Relaxed structures from a DFT study of an interstitial O2 molecule in amorphous InGaZnO4 (cooled at 3 K/ps)

They can include metastable forms and reference structures, such as a clean host or a free molecule. Learned potentials proposed many of the starting structures, and made any amorphous part.

A periodic cell (Ga24In24O98Zn24, net moment 2 μB), relaxed in r2SCAN:
170
Lattice="12.899 0 0 0 12.899 0 0 0 12.899" pbc="T T T"
O 5.402 6.701 0.203
O 1.747 2.894 0.287
O 5.146 3.94 0.368
O 7.753 4.82 0.384
O 2.249 7.811 0.522
O 10.995 8.576 0.496
O 8.023 8.052 0.608
O 6.944 1.609 0.664
O 8.648 10.96 0.75
O 0.172 5.233 0.82
Ga 9.647 7.335 0.883
Zn 2.055 0.915 1.019
Ga 5.24 1.106 1.114
Zn 1.474 9.666 1.125
O 3.334 10.37 1.068
Zn 3.46 3.532 1.223
Ga 6.163 5.317 1.162
In 4.364 8.373 1.151
In 8.506 0.178 1.294
In 9.699 4.322 1.279
Zn 10.364 10.19 1.344
In 12.788 3.247 1.391
O 5.298 12.183 1.515
Ga 11.61 0.189 1.754
In 1.728 6.199 1.784
O 3.71 1.723 1.905
Zn 7.588 9.566 1.854
O 10.15 1.241 2.131
O 0.213 1.279 2.104
Ga 3.762 11.567 2.401
O 9.701 6.359 2.465
O 5.803 9.157 2.532
O 11.284 11.443 2.502
O 2.887 4.706 2.557
O 11.327 3.959 2.74
O 2.22 12.505 2.696
O 3.373 7.383 2.826
O 8.569 3.664 2.905
O 6.09 5.624 2.929
O 9.277 9.405 2.971
O 1.23 9.652 3.01
O 8.07 12.233 3.169
O 5.72 1.492 3.549
O 0.695 6.83 3.48
Zn 11.902 5.615 3.567
Ga 1.139 0.758 3.685
Zn 10.126 2.458 3.691
In 8.018 5.538 3.752
Zn 7.197 2.633 3.927
In 4.147 5.703 3.93
Ga 2.027 8.226 3.922
Zn 6.335 12.556 3.948
Zn 10.009 7.998 4.032
In 9.721 11.23 4.01
O 4.646 11.359 4.042
Ga 3.976 2.01 4.12
O 2.062 2.238 4.099
Ga 5.14 9.476 4.203
O 12.762 12.633 4.519
In 0.195 10.511 4.572
O 4.212 3.7 4.869
O 3.518 8.944 4.869
O 8.697 1.987 5.028
O 11.271 6.856 5.009
O 11.127 9.896 5.018
O 8.497 7.045 5.073
O 11.459 2.131 5.167
O 7.294 4.188 5.239
O 0.063 4.577 5.183
Zn 1.965 3.808 5.312
O 6.454 9.317 5.447
Zn 3.429 11.965 5.52
O 2.435 5.8 5.613
O 5.223 6.327 5.632
O 1.018 8.586 5.63
O 3.76 0.922 5.723
O 9.996 12.475 5.741
Ga 11.643 0.442 5.823
In 0.39 6.589 5.832
O 6.994 12.445 5.811
Zn 5.628 4.295 6.042
Zn 6.767 7.476 6.003
O 1.656 11.214 6.019
Ga 8.448 0.58 6.141
Ga 11.758 3.632 6.14
Zn 9.855 6.433 6.377
Zn 8.465 3.443 6.579
O 10.169 4.514 6.585
Zn 11.105 9.327 6.813
In 2.688 9.369 6.766
In 6.368 10.815 6.876
O 4.266 10.899 6.936
O 2.011 3.001 7.157
In 3.743 6.019 7.203
O 12.506 0.444 7.424
Ga 3.156 1.587 7.352
O 7.95 1.649 7.632
O 7.368 7.129 7.796
O 10.297 7.838 7.76
O 12.186 3.396 7.939
O 5.322 4.713 7.876
O 0.143 6.247 7.918
O 3.615 7.904 7.908
O 12.045 10.48 7.971
In 0.895 11.815 7.971
O 7.822 10.223 8.21
O 4.631 2.139 8.314
Zn 6.221 1.079 8.444
O 8.314 4.228 8.509
In 1.053 4.401 8.527
O 9.726 12.412 8.468
O 2.728 0.154 8.576
Zn 10.472 4.211 8.641
O 2.291 10.339 8.668
O 5.824 12.13 8.733
Zn 11.968 1.632 8.811
Ga 4.026 11.351 8.787
In 8.582 8.346 8.914
O 2.99 5.043 8.962
In 6.766 5.631 9.097
Zn 11.763 7.107 9.079
Ga 4.325 3.708 9.266
O 8.873 12.574 9.303
Ga 8.395 2.603 9.415
O 5.131 9.801 9.361
O 10.195 2.248 9.487
Ga 4.249 8.231 9.592
Ga 11.544 10.52 9.729
Ga 6.765 10.638 9.742
O 10.794 5.514 10.054
O 6.904 1.869 10.22
O 11.508 8.704 10.208
O 0.284 11.526 10.16
O 5.396 7.006 10.294
O 3.15 2.769 10.54
O 5.653 4.319 10.515
O 8.082 6.619 10.521
O 12.448 1.366 10.618
O 0.533 4.183 10.577
O 7.929 9.326 10.648
O 2.742 8.339 10.679
O 3.601 11.51 10.733
In 3.215 0.724 10.786
In 1.9 10.262 10.785
O 10.485 11.247 10.927
Ga 9.22 5.36 11.136
O 8.722 3.591 11.177
O 6.845 11.56 11.359
O 0.15 7.028 11.512
Ga 0.053 12.783 11.55
Zn 7.058 0.524 11.553
In 10.572 1.681 11.598
Ga 1.995 3.758 11.565
Zn 4.648 5.611 11.604
Ga 1.966 7.08 11.744
Zn 8.829 10.919 11.722
In 12.082 5.16 11.828
In 6.801 7.915 11.811
Ga 12.128 8.595 11.949
O 2.761 5.431 11.977
In 6.8 3.261 12.056
O 1.774 0.069 12.206
O 4.842 0.632 12.152
O 8.937 0.576 12.156
O 5.345 9.29 12.43
O 0.539 9.855 12.352
In 4.966 11.297 12.435
O 10.184 5.912 12.658
O 11.7 0.117 12.846
O 11.17 3.337 12.828

A periodic cell (Ga24In24O98Zn24, net moment 2 μB), relaxed in HSE06:
170
Lattice="12.899 0 0 0 12.899 0 0 0 12.899" pbc="T T T"
O 5.422 6.703 0.228
O 1.706 2.927 0.295
O 5.151 3.956 0.345
O 7.758 4.805 0.401
O 2.278 7.788 0.543
O 10.991 8.586 0.491
O 6.927 1.596 0.614
O 8.036 8.09 0.569
O 8.656 10.978 0.745
O 0.17 5.248 0.848
Ga 5.212 1.059 0.926
Ga 9.641 7.349 0.866
Zn 2.03 0.929 0.969
Zn 1.5 9.659 1.136
O 3.35 10.342 1.094
Zn 3.476 3.498 1.248
Ga 6.166 5.303 1.171
In 4.38 8.37 1.17
In 8.516 0.191 1.274
In 9.694 4.346 1.289
Zn 10.37 10.205 1.348
In 12.766 3.26 1.377
O 5.297 12.168 1.426
Ga 11.615 0.215 1.749
O 3.716 1.657 1.71
In 1.75 6.184 1.797
Zn 7.598 9.577 1.849
O 0.216 1.308 2.115
O 10.15 1.253 2.121
Ga 3.783 11.6 2.364
O 9.66 6.385 2.451
O 5.812 9.158 2.538
O 11.274 11.478 2.497
O 2.935 4.714 2.555
O 11.319 3.977 2.728
O 2.219 12.49 2.667
O 8.567 3.684 2.909
O 6.087 5.598 2.94
O 3.383 7.386 2.854
O 9.282 9.432 2.981
O 1.177 9.627 3.015
O 8.077 12.265 3.149
O 0.723 6.808 3.487
Zn 11.941 5.609 3.571
Ga 1.183 0.759 3.654
O 5.677 1.526 3.655
Zn 10.117 2.463 3.687
In 8.01 5.546 3.751
Zn 7.187 2.663 3.937
In 4.149 5.707 3.949
Ga 2.023 8.235 3.923
Zn 6.348 12.591 3.946
Zn 9.993 7.986 4.008
In 9.727 11.257 3.996
O 4.655 11.396 4.014
O 2.146 2.202 4.122
Ga 5.133 9.506 4.192
Ga 4.023 2.013 4.342
O 12.804 12.654 4.516
In 0.203 10.526 4.574
O 3.5 9.009 4.849
O 8.685 2 5.026
O 4.199 3.735 4.974
O 11.283 6.863 4.994
O 11.142 9.941 5.022
O 8.494 7.044 5.068
O 11.447 2.145 5.179
O 7.306 4.212 5.249
O 0.07 4.572 5.192
Zn 1.968 3.802 5.346
O 6.428 9.332 5.447
Zn 3.429 11.936 5.521
O 2.428 5.802 5.639
O 5.204 6.351 5.642
O 1.032 8.57 5.636
O 10.007 12.504 5.715
Ga 11.664 0.452 5.803
O 3.76 0.884 5.842
In 0.398 6.586 5.835
O 7.022 12.431 5.803
Zn 6.761 7.496 6.003
O 1.647 11.202 6.029
Ga 8.454 0.591 6.132
Zn 5.663 4.364 6.074
Ga 11.758 3.64 6.15
Zn 9.873 6.442 6.358
Zn 8.477 3.447 6.576
O 10.178 4.525 6.598
In 2.688 9.356 6.765
Zn 11.09 9.353 6.81
In 6.358 10.831 6.865
O 4.263 10.88 6.946
O 1.982 2.984 7.188
In 3.728 6.013 7.219
O 12.504 0.428 7.416
Ga 3.123 1.583 7.432
O 7.947 1.641 7.627
O 7.333 7.118 7.803
O 10.277 7.856 7.759
O 12.186 3.4 7.942
O 5.303 4.73 7.904
O 0.129 6.238 7.908
O 3.6 7.895 7.916
O 12.032 10.479 7.987
In 0.874 11.792 7.969
O 7.796 10.209 8.192
O 4.61 2.134 8.366
Zn 6.212 1.078 8.461
O 8.304 4.232 8.502
In 1.036 4.408 8.544
O 9.73 12.376 8.473
O 2.698 0.142 8.619
Zn 10.474 4.211 8.652
O 2.274 10.331 8.657
O 5.807 12.116 8.728
Zn 11.961 1.631 8.792
Ga 4.016 11.32 8.795
In 8.548 8.334 8.882
O 2.971 5.027 8.957
In 6.757 5.622 9.113
Zn 11.751 7.108 9.071
Ga 4.312 3.713 9.294
O 8.882 12.559 9.282
Ga 8.394 2.614 9.404
O 5.116 9.784 9.374
O 10.19 2.259 9.484
Ga 4.238 8.212 9.6
Ga 11.549 10.5 9.746
Ga 6.753 10.616 9.721
O 10.8 5.521 10.063
O 6.926 1.869 10.215
O 11.569 8.694 10.217
O 0.276 11.512 10.165
O 5.383 6.994 10.31
O 5.655 4.31 10.522
O 8.07 6.604 10.521
O 12.427 1.356 10.599
O 3.135 2.762 10.562
O 0.524 4.196 10.591
O 7.907 9.288 10.615
In 3.206 0.709 10.749
O 2.726 8.326 10.675
O 3.574 11.472 10.731
In 1.883 10.24 10.769
O 10.467 11.195 10.934
Ga 9.227 5.368 11.133
O 8.715 3.611 11.165
O 6.87 11.53 11.332
Zn 7.121 0.493 11.506
Ga 0.05 12.789 11.531
In 10.587 1.707 11.592
Ga 1.985 3.762 11.573
Zn 4.658 5.588 11.646
O 0.161 7.023 11.56
Zn 8.816 10.825 11.721
In 12.087 5.175 11.848
Ga 1.975 7.078 11.764
In 6.789 7.899 11.804
O 4.885 0.573 12.009
O 2.761 5.429 11.968
Ga 12.146 8.591 11.966
In 6.817 3.263 12.051
O 1.769 0.087 12.159
O 8.966 0.626 12.166
O 5.343 9.267 12.43
O 0.564 9.838 12.357
In 4.977 11.258 12.374
O 10.18 5.918 12.659
O 11.728 0.147 12.846
O 11.159 3.36 12.826

A periodic cell (Ga24In24O98Zn24, charge -1, net moment 1 μB), relaxed in r2SCAN:
170
Lattice="12.899 0 0 0 12.899 0 0 0 12.899" pbc="T T T"
O 11.262 3.396 0.025
O 5.235 3.792 0.218
O 7.883 4.571 0.25
O 5.469 6.597 0.202
O 1.808 2.872 0.267
O 2.305 7.787 0.5
O 8.083 8.149 0.499
O 11.033 8.581 0.538
O 8.694 10.95 0.744
O 0.268 5.251 0.772
Ga 9.652 7.367 0.916
Zn 2.092 0.891 1.042
Ga 6.278 5.115 1.024
O 6.93 1.673 1.096
Zn 3.561 3.497 1.128
O 3.369 10.321 1.122
In 4.427 8.346 1.158
Zn 1.534 9.621 1.156
In 8.44 0.158 1.337
Ga 5.234 1.078 1.293
In 0.009 3.289 1.441
In 9.798 4.337 1.378
Zn 10.407 10.19 1.41
O 5.331 12.137 1.626
Ga 11.578 0.19 1.71
In 1.789 6.203 1.781
Zn 7.603 9.537 1.897
O 0.213 1.248 2.036
O 3.668 1.738 2.011
O 10.137 1.222 2.154
Ga 3.754 11.518 2.446
O 2.968 4.68 2.452
O 9.62 6.345 2.465
O 11.32 11.463 2.517
O 5.839 9.067 2.613
O 11.437 3.974 2.798
O 6.124 5.426 2.805
O 3.405 7.362 2.843
O 2.22 12.491 2.762
O 8.634 3.638 2.949
O 9.322 9.343 2.93
O 1.244 9.577 3.026
O 8.061 12.14 3.195
O 0.727 6.755 3.486
O 5.642 1.448 3.622
Ga 1.103 0.797 3.677
Zn 10.127 2.403 3.723
Zn 11.987 5.583 3.695
In 7.979 5.469 3.771
Zn 7.181 2.56 3.858
In 4.205 5.633 3.852
Zn 6.311 12.512 3.946
O 1.939 2.339 4.04
Zn 9.992 7.962 4.042
Ga 1.986 8.143 3.983
Ga 3.871 2.011 4.093
In 9.739 11.181 4.079
O 4.613 11.288 4.094
Ga 5.061 9.392 4.243
In 0.252 10.573 4.516
O 12.762 12.691 4.556
O 4.119 3.683 4.885
O 3.43 8.905 4.903
O 8.658 1.929 5.004
O 11.269 6.877 5.038
O 11.267 9.937 4.957
O 8.442 6.981 5.052
O 11.422 2.154 5.223
O 7.217 4.099 5.218
Zn 1.918 3.819 5.369
O 0.014 4.594 5.356
Zn 3.384 11.953 5.539
O 2.372 5.801 5.649
O 5.208 6.258 5.576
O 6.167 9.177 5.645
O 3.54 0.928 5.687
O 0.979 8.553 5.692
O 8.458 10.311 5.711
O 10.001 12.505 5.817
O 6.836 12.554 5.846
Ga 11.631 0.462 5.873
In 0.349 6.603 5.996
Zn 6.743 7.388 6.034
Ga 8.406 0.532 6.144
Zn 5.566 4.2 6.05
O 1.6 11.199 6.067
Ga 11.672 3.625 6.239
O 9.002 9.262 6.293
Zn 9.82 6.523 6.392
Zn 8.441 3.391 6.524
O 10.09 4.579 6.518
In 2.637 9.369 6.807
Zn 11.073 9.39 6.767
In 6.318 10.851 6.86
O 4.187 10.905 6.975
O 1.841 2.93 7.183
In 3.735 6.013 7.18
Ga 3.056 1.561 7.377
O 12.491 0.503 7.478
O 7.936 1.611 7.617
O 7.444 7.032 7.809
O 5.335 4.739 7.859
O 10.369 7.809 7.852
O 3.53 7.877 7.936
O 0.042 6.214 8.049
O 11.873 10.571 8.022
In 0.787 11.805 8.005
O 11.923 3.4 8.09
O 4.606 2.148 8.214
O 7.735 10.441 8.308
Zn 6.188 1.075 8.514
O 8.4 4.129 8.498
O 2.659 0.152 8.621
In 0.962 4.343 8.555
Zn 10.364 4.603 8.558
In 8.536 8.535 8.665
O 2.179 10.367 8.732
Ga 3.938 11.38 8.812
O 5.694 12.152 8.771
Zn 11.777 1.575 8.892
O 2.95 4.963 8.881
In 6.798 5.547 9.136
Ga 4.326 3.687 9.227
Zn 11.716 7.207 9.236
Ga 8.509 2.474 9.339
O 5.042 9.787 9.381
O 9.956 1.357 9.633
Ga 4.199 8.196 9.611
Ga 6.636 10.66 9.78
Ga 11.3 10.683 9.762
O 7.138 1.569 10.233
O 10.728 5.596 10.152
O 0.074 11.576 10.245
O 5.312 6.92 10.28
O 11.417 8.899 10.344
O 5.732 4.125 10.438
O 3.12 2.744 10.5
O 7.798 9.156 10.547
O 9.815 11.366 10.54
O 0.531 4.239 10.607
O 12.481 1.556 10.685
O 7.949 6.399 10.679
O 2.711 8.392 10.704
Zn 8.481 12.89 10.684
In 1.847 10.335 10.841
O 3.599 11.528 10.785
In 3.23 0.73 10.875
O 8.992 3.43 11.072
Ga 9.138 5.244 11.332
O 6.973 11.622 11.315
Ga 2.001 3.76 11.548
O 0.161 7.082 11.455
Ga 0.035 0.023 11.56
Zn 4.751 5.384 11.597
In 10.592 1.828 11.693
Ga 2.002 7.059 11.719
In 12.078 5.212 11.845
In 6.738 7.799 11.781
Zn 8.64 10.411 11.819
O 2.82 5.416 11.914
Ga 12.17 8.63 12
In 7.063 2.695 12.096
O 1.733 0.048 12.235
O 8.824 0.976 12.343
O 4.704 0.646 12.373
O 0.556 9.891 12.426
In 5.116 11.398 12.446
O 5.457 9.343 12.503
O 10.209 5.916 12.737
O 11.577 0.054 12.781

A periodic cell (Ga24In24O98Zn24, charge -1, net moment 1 μB), relaxed in HSE06:
170
Lattice="12.899 0 0 0 12.899 0 0 0 12.899" pbc="T T T"
O 11.255 3.407 0.02
O 5.259 3.784 0.21
O 5.489 6.596 0.209
O 1.805 2.889 0.27
O 7.896 4.55 0.276
O 2.328 7.766 0.506
O 8.094 8.18 0.465
O 11.027 8.588 0.526
O 8.698 10.964 0.736
O 0.283 5.247 0.769
Ga 9.646 7.376 0.89
Zn 2.092 0.911 1.036
Ga 6.286 5.107 1.021
O 6.924 1.636 1.079
Zn 3.575 3.489 1.125
Ga 5.223 1.056 1.217
In 4.439 8.344 1.173
Zn 1.546 9.607 1.164
O 3.373 10.287 1.166
In 8.452 0.154 1.341
In 12.894 3.293 1.418
In 9.802 4.354 1.389
Zn 10.405 10.197 1.413
O 5.314 12.128 1.577
Ga 11.579 0.205 1.712
In 1.801 6.197 1.782
Zn 7.613 9.545 1.894
O 0.211 1.268 2.039
O 3.696 1.727 1.985
O 10.135 1.224 2.159
O 3.008 4.703 2.428
O 9.585 6.368 2.446
Ga 3.764 11.526 2.439
O 11.307 11.484 2.514
O 5.848 9.065 2.618
O 2.229 12.497 2.75
O 11.443 3.991 2.778
O 6.133 5.421 2.8
O 3.412 7.366 2.857
O 9.331 9.356 2.935
O 8.647 3.653 2.962
O 1.197 9.559 3.03
O 8.073 12.143 3.194
O 0.754 6.74 3.481
Ga 1.12 0.803 3.662
O 5.646 1.46 3.664
Zn 10.119 2.401 3.73
Zn 12.025 5.573 3.705
In 7.968 5.463 3.773
In 4.219 5.636 3.84
Zn 7.182 2.574 3.884
O 1.969 2.332 4.037
Zn 9.963 7.914 3.997
Ga 1.983 8.148 3.983
Zn 6.329 12.533 3.959
Ga 3.889 2.012 4.115
In 9.749 11.186 4.079
O 4.629 11.306 4.083
Ga 5.061 9.407 4.237
In 0.263 10.586 4.518
O 12.789 12.705 4.558
O 4.118 3.695 4.882
O 3.416 8.955 4.881
O 8.655 1.941 5.028
O 11.28 6.884 5.024
O 8.437 6.966 5.049
O 11.287 9.991 4.975
O 11.417 2.16 5.233
O 7.219 4.113 5.234
Zn 1.925 3.809 5.386
O 0.01 4.592 5.364
Zn 3.389 11.948 5.54
O 5.186 6.266 5.568
O 6.15 9.181 5.647
O 3.532 0.926 5.703
O 2.357 5.788 5.683
O 0.998 8.529 5.701
O 8.47 10.303 5.696
O 10.004 12.524 5.804
Ga 11.641 0.464 5.863
O 6.858 12.541 5.858
Zn 5.559 4.224 6.046
In 0.355 6.595 6.006
Zn 6.731 7.39 6.033
O 1.598 11.189 6.069
Ga 8.412 0.538 6.159
Ga 11.671 3.627 6.248
O 9.003 9.284 6.283
Zn 9.84 6.527 6.374
Zn 8.441 3.399 6.54
O 10.098 4.585 6.537
In 2.645 9.366 6.798
Zn 11.068 9.409 6.769
In 6.303 10.853 6.851
O 4.184 10.903 6.981
O 1.834 2.922 7.199
In 3.725 6.017 7.185
Ga 3.053 1.558 7.39
O 12.482 0.48 7.477
O 7.934 1.604 7.635
O 7.411 7.029 7.82
O 5.317 4.754 7.855
O 10.342 7.819 7.856
O 3.532 7.88 7.93
O 0.023 6.201 8.044
O 11.877 10.568 8.039
In 0.779 11.789 7.996
O 11.926 3.392 8.092
O 4.599 2.15 8.222
O 7.706 10.414 8.288
Zn 6.179 1.076 8.544
O 8.399 4.124 8.514
O 2.657 0.146 8.628
In 0.955 4.343 8.561
Zn 10.368 4.589 8.57
In 8.508 8.524 8.648
O 2.169 10.366 8.72
Ga 3.93 11.376 8.815
O 5.684 12.146 8.774
Zn 11.77 1.563 8.888
O 2.934 4.957 8.869
In 6.781 5.543 9.141
Ga 4.31 3.692 9.224
Zn 11.697 7.211 9.227
Ga 8.501 2.47 9.35
O 5.023 9.791 9.396
O 9.949 1.364 9.645
Ga 4.188 8.197 9.609
Ga 6.628 10.65 9.765
Ga 11.307 10.676 9.775
O 10.729 5.595 10.162
O 7.139 1.58 10.259
O 5.306 6.936 10.286
O 0.076 11.571 10.258
O 5.707 4.143 10.418
O 11.445 8.896 10.351
O 3.105 2.734 10.498
O 7.786 9.138 10.526
O 9.815 11.349 10.539
O 0.527 4.241 10.611
O 12.465 1.549 10.683
O 7.923 6.37 10.699
O 2.691 8.379 10.688
Zn 8.492 12.886 10.704
In 1.835 10.315 10.819
O 3.569 11.517 10.787
In 3.213 0.722 10.86
O 8.995 3.433 11.081
Ga 9.148 5.245 11.325
O 6.971 11.604 11.298
Ga 2 3.76 11.544
O 0.167 7.075 11.483
Ga 0.036 0.027 11.559
Zn 4.756 5.389 11.601
In 10.598 1.835 11.693
Ga 2.006 7.055 11.726
In 6.728 7.801 11.773
Zn 8.63 10.393 11.811
In 12.084 5.217 11.851
O 2.822 5.413 11.896
Ga 12.183 8.626 12.007
In 7.111 2.689 12.121
O 1.729 0.081 12.227
O 4.702 0.619 12.322
O 8.844 0.983 12.355
O 0.579 9.872 12.421
In 5.114 11.382 12.414
O 5.445 9.337 12.506
O 10.207 5.914 12.737
O 11.59 0.073 12.787

A periodic cell (Ga24In24O98Zn24, charge -2), relaxed in r2SCAN:
170
Lattice="12.899 0 0 0 12.899 0 0 0 12.899" pbc="T T T"
O 11.279 3.365 0.029
O 5.206 3.804 0.228
O 5.48 6.592 0.227
O 1.79 2.874 0.278
O 7.858 4.526 0.27
O 2.304 7.775 0.499
O 8.103 8.097 0.514
O 11.032 8.551 0.529
O 0.25 5.247 0.798
O 8.665 10.927 0.755
Zn 2.095 0.901 1.033
Ga 6.277 5.102 1.049
Ga 9.671 7.316 0.971
O 6.921 1.667 1.052
Zn 3.54 3.508 1.138
In 4.423 8.331 1.144
O 3.362 10.288 1.134
Ga 5.225 1.078 1.228
Zn 1.521 9.616 1.163
In 8.437 0.163 1.299
In 9.774 4.274 1.356
Zn 10.392 10.146 1.407
In 0.004 3.287 1.476
O 5.312 12.139 1.574
Ga 11.557 0.21 1.669
In 1.77 6.203 1.792
Zn 7.605 9.468 1.893
O 0.206 1.235 2.036
O 3.682 1.737 1.989
O 10.127 1.26 2.107
O 9.641 6.212 2.446
Ga 3.762 11.514 2.426
O 2.929 4.667 2.474
O 11.221 11.505 2.462
O 5.83 9.059 2.593
O 2.232 12.493 2.72
O 11.426 3.963 2.81
O 6.129 5.411 2.829
O 3.397 7.35 2.844
O 9.317 9.303 2.93
O 8.624 3.589 2.956
O 1.203 9.583 3.024
O 8.024 12.231 3.183
O 0.693 6.775 3.475
O 5.635 1.457 3.641
Zn 11.86 5.662 3.641
Ga 1.108 0.763 3.661
Zn 10.144 2.403 3.711
In 8.018 5.447 3.765
In 4.195 5.618 3.848
Zn 7.204 2.521 3.871
O 1.936 2.312 4.036
Ga 1.976 8.146 3.964
In 9.635 11.205 4.003
Zn 6.292 12.542 3.982
Ga 3.867 2.006 4.096
O 4.633 11.305 4.074
Ga 5.057 9.395 4.215
Zn 9.966 8.294 4.45
In 0.27 10.515 4.601
O 12.785 12.653 4.558
O 4.096 3.673 4.892
O 3.407 8.962 4.856
O 11.213 10.069 4.923
O 8.702 1.85 4.999
O 11.259 6.921 5.038
O 8.4 6.949 5.074
O 11.466 2.144 5.189
O 7.221 4.054 5.214
Zn 1.892 3.832 5.348
O 0.001 4.617 5.327
O 2.353 5.818 5.647
O 5.179 6.213 5.575
O 6.101 9.108 5.634
Zn 3.443 11.94 5.57
O 3.545 0.92 5.693
O 1 8.571 5.669
O 8.464 10.333 5.664
Ga 11.708 0.488 5.878
O 6.849 12.561 5.875
Zn 5.568 4.183 6.04
In 0.316 6.63 5.972
Zn 6.712 7.343 6.025
O 10.084 12.465 5.987
O 1.636 11.21 6.104
Ga 8.438 0.502 6.188
Ga 11.677 3.629 6.207
Zn 9.823 6.482 6.333
O 9.178 9.201 6.348
O 10.064 4.516 6.419
Zn 8.444 3.354 6.517
Zn 10.583 10.494 6.73
In 2.678 9.364 6.798
In 6.459 10.763 6.788
O 4.269 10.876 6.971
O 1.86 2.951 7.177
In 3.724 5.989 7.18
Ga 3.061 1.571 7.374
O 12.58 0.567 7.474
O 7.954 1.622 7.621
O 5.323 4.697 7.859
O 7.095 7.179 7.899
O 3.53 7.859 7.935
O 0.082 6.259 8.043
In 0.838 11.844 8.041
O 11.914 3.471 8.063
O 10.104 7.216 8.096
O 11.844 10.717 8.071
O 4.61 2.115 8.242
O 7.816 10.447 8.316
Zn 6.208 1.052 8.518
O 8.397 4.166 8.486
In 0.956 4.371 8.546
Zn 10.32 4.803 8.47
O 2.679 0.155 8.626
In 8.527 8.472 8.589
O 2.216 10.365 8.729
Ga 4.006 11.332 8.804
O 5.733 12.131 8.802
Zn 11.8 1.653 8.86
O 2.954 4.959 8.898
In 6.771 5.549 9.14
Ga 4.328 3.672 9.234
Zn 11.713 7.192 9.23
Ga 8.541 2.511 9.337
O 5.078 9.753 9.394
O 9.986 1.381 9.601
Ga 4.227 8.163 9.602
Ga 6.682 10.627 9.765
Ga 11.327 10.711 9.827
O 7.171 1.572 10.215
O 10.784 5.513 10.201
O 5.287 6.884 10.334
O 11.467 8.906 10.318
O 0.127 11.575 10.266
O 3.133 2.735 10.51
O 5.737 4.099 10.452
O 7.822 9.128 10.533
O 12.514 1.569 10.65
O 0.552 4.238 10.604
O 9.837 11.38 10.591
O 7.938 6.356 10.691
O 2.73 8.37 10.698
Zn 8.477 12.892 10.68
In 3.265 0.712 10.828
In 1.875 10.308 10.841
O 3.623 11.502 10.782
O 8.986 3.425 11.076
Ga 9.191 5.245 11.291
O 7.001 11.603 11.304
Ga 0.084 0.056 11.543
Ga 2.006 3.742 11.548
O 0.172 7.062 11.462
Zn 4.752 5.362 11.627
In 10.612 1.828 11.661
Ga 2.012 7.044 11.717
In 6.76 7.779 11.782
Zn 8.64 10.386 11.823
In 12.095 5.184 11.866
O 2.817 5.398 11.939
Ga 12.178 8.605 11.997
In 7.047 2.72 12.065
O 1.777 0.067 12.219
O 4.751 0.652 12.307
O 8.854 0.968 12.324
O 0.564 9.869 12.419
In 5.149 11.387 12.414
O 5.479 9.332 12.504
O 11.612 0.077 12.743
O 10.208 5.89 12.74
